Relaxed structures from a DFT study of O3 adsorbed on Ir(111) precovered with 1.2 (MeCp) per nm²

They can include metastable forms and reference structures, such as a clean host or a free molecule. Learned potentials proposed many of the starting structures, and made any amorphous part.

A slab (C12H14Ir150), relaxed in rev-vdW-DF2 with the first 100 atoms held:
176
Lattice="13.643 0 0 -6.8215 11.8152 0 0 0 27.5" pbc="T T F"
Ir 1.364 0.788 6
Ir 4.093 0.788 6
Ir 6.821 0.788 6
Ir 9.55 0.788 6
Ir 12.279 0.788 6
Ir 0 3.151 6
Ir 2.729 3.151 6
Ir 5.457 3.151 6
Ir 8.186 3.151 6
Ir 10.914 3.151 6
Ir -1.364 5.514 6
Ir 1.364 5.514 6
Ir 4.093 5.514 6
Ir 6.822 5.514 6
Ir 9.55 5.514 6
Ir -2.729 7.877 6
Ir 0 7.877 6
Ir 2.729 7.877 6
Ir 5.457 7.877 6
Ir 8.186 7.877 6
Ir -4.093 10.24 6
Ir -1.364 10.24 6
Ir 1.364 10.24 6
Ir 4.093 10.24 6
Ir 6.822 10.24 6
Ir 0 0 8.228
Ir 2.729 0 8.228
Ir 5.457 0 8.228
Ir 8.186 0 8.228
Ir 10.914 0 8.228
Ir -1.364 2.363 8.228
Ir 1.364 2.363 8.228
Ir 4.093 2.363 8.228
Ir 6.822 2.363 8.228
Ir 9.55 2.363 8.228
Ir -2.729 4.726 8.228
Ir 0 4.726 8.228
Ir 2.729 4.726 8.228
Ir 5.457 4.726 8.228
Ir 8.186 4.726 8.228
Ir -4.093 7.089 8.228
Ir -1.364 7.089 8.228
Ir 1.364 7.089 8.228
Ir 4.093 7.089 8.228
Ir 6.821 7.089 8.228
Ir -5.457 9.452 8.228
Ir -2.729 9.452 8.228
Ir 0 9.452 8.228
Ir 2.729 9.452 8.228
Ir 5.457 9.452 8.228
Ir 0 1.575 10.456
Ir 2.729 1.575 10.456
Ir 5.457 1.575 10.456
Ir 8.186 1.575 10.456
Ir 10.914 1.575 10.456
Ir -1.364 3.938 10.456
Ir 1.364 3.938 10.456
Ir 4.093 3.938 10.456
Ir 6.822 3.938 10.456
Ir 9.55 3.938 10.456
Ir -2.729 6.301 10.456
Ir 0 6.301 10.456
Ir 2.729 6.301 10.456
Ir 5.457 6.301 10.456
Ir 8.186 6.301 10.456
Ir -4.093 8.665 10.456
Ir -1.364 8.665 10.456
Ir 1.364 8.665 10.456
Ir 4.093 8.665 10.456
Ir 6.821 8.665 10.456
Ir -5.457 11.027 10.456
Ir -2.729 11.027 10.456
Ir 0 11.027 10.456
Ir 2.729 11.027 10.456
Ir 5.457 11.027 10.456
Ir 1.364 0.788 12.684
Ir 4.093 0.788 12.684
Ir 6.821 0.788 12.684
Ir 9.55 0.788 12.684
Ir 12.279 0.788 12.684
Ir 0 3.151 12.684
Ir 2.729 3.151 12.684
Ir 5.457 3.151 12.684
Ir 8.186 3.151 12.684
Ir 10.914 3.151 12.684
Ir -1.364 5.514 12.684
Ir 1.364 5.514 12.684
Ir 4.093 5.514 12.684
Ir 6.822 5.514 12.684
Ir 9.55 5.514 12.684
Ir -2.729 7.877 12.684
Ir 0 7.877 12.684
Ir 2.729 7.877 12.684
Ir 5.457 7.877 12.684
Ir 8.186 7.877 12.684
Ir -4.093 10.24 12.684
Ir -1.364 10.24 12.684
Ir 1.364 10.24 12.684
Ir 4.093 10.24 12.684
Ir 6.822 10.24 12.684
Ir 2.733 -0.001 14.897
Ir 5.458 0 14.9
Ir 8.182 -0.001 14.895
Ir -1.364 2.37 14.898
Ir 1.369 2.368 14.894
Ir 4.098 2.383 14.913
Ir 6.818 2.386 14.916
Ir 9.548 2.368 14.893
Ir -2.726 4.747 14.914
Ir -0.001 4.749 14.918
Ir 2.739 4.719 14.918
Ir 5.458 4.723 14.917
Ir 8.177 4.718 14.919
Ir -4.085 7.076 14.921
Ir -1.363 7.083 14.92
Ir 1.353 7.075 14.922
Ir 4.098 7.081 14.907
Ir 6.819 7.079 14.906
Ir -5.452 9.445 14.898
Ir -2.722 9.441 14.903
Ir -0.003 9.438 14.9
Ir 2.725 9.445 14.899
Ir 5.46 9.444 14.891
Ir -6.819 11.812 14.89
Ir 4.091 11.812 14.892
Ir 5.454 1.531 17.052
Ir -0.003 1.565 17.076
Ir 2.704 1.557 17.08
Ir 8.208 1.558 17.069
Ir 10.918 1.563 17.078
Ir -1.368 3.89 17.058
Ir 1.361 3.909 17.068
Ir 9.552 3.908 17.076
Ir 2.715 6.314 17.059
Ir 5.458 6.336 17.145
Ir 8.197 6.311 17.061
Ir -4.129 8.689 17.061
Ir -1.363 8.698 17.134
Ir 1.4 8.686 17.065
Ir 4.099 8.684 17.076
Ir 6.817 8.687 17.079
Ir -5.462 11.029 17.083
Ir -2.734 11.035 17.077
Ir 0.007 11.038 17.077
Ir 2.731 11.029 17.084
Ir 5.457 11.029 17.076
Ir 4.072 3.922 17.277
Ir 6.85 3.921 17.3
Ir -2.748 6.293 17.269
Ir 0.023 6.29 17.306
C 5.453 5.772 19.19
C -1.378 8.152 19.187
C 4.72 3.495 19.326
C 4.272 4.859 19.27
C 6.637 4.867 19.285
C -2.126 5.882 19.323
C -2.565 7.249 19.265
C -0.199 7.242 19.289
C 6.218 3.491 19.374
C -0.628 5.868 19.376
H -3.525 7.598 19.647
H 3.317 5.203 19.669
H 7.587 5.218 19.692
H 0.752 7.592 19.696
H 4.147 2.68 19.773
H -2.703 5.071 19.772
H 5.447 6.672 19.817
H -1.382 9.057 19.806
H 6.658 1.427 19.873
H -0.219 3.799 19.88
H 8.034 2.539 20.06
H 1.167 4.894 20.088
C 6.945 2.445 20.174
C 0.076 4.813 20.185
H 6.692 2.57 21.243
H -0.186 4.942 21.252
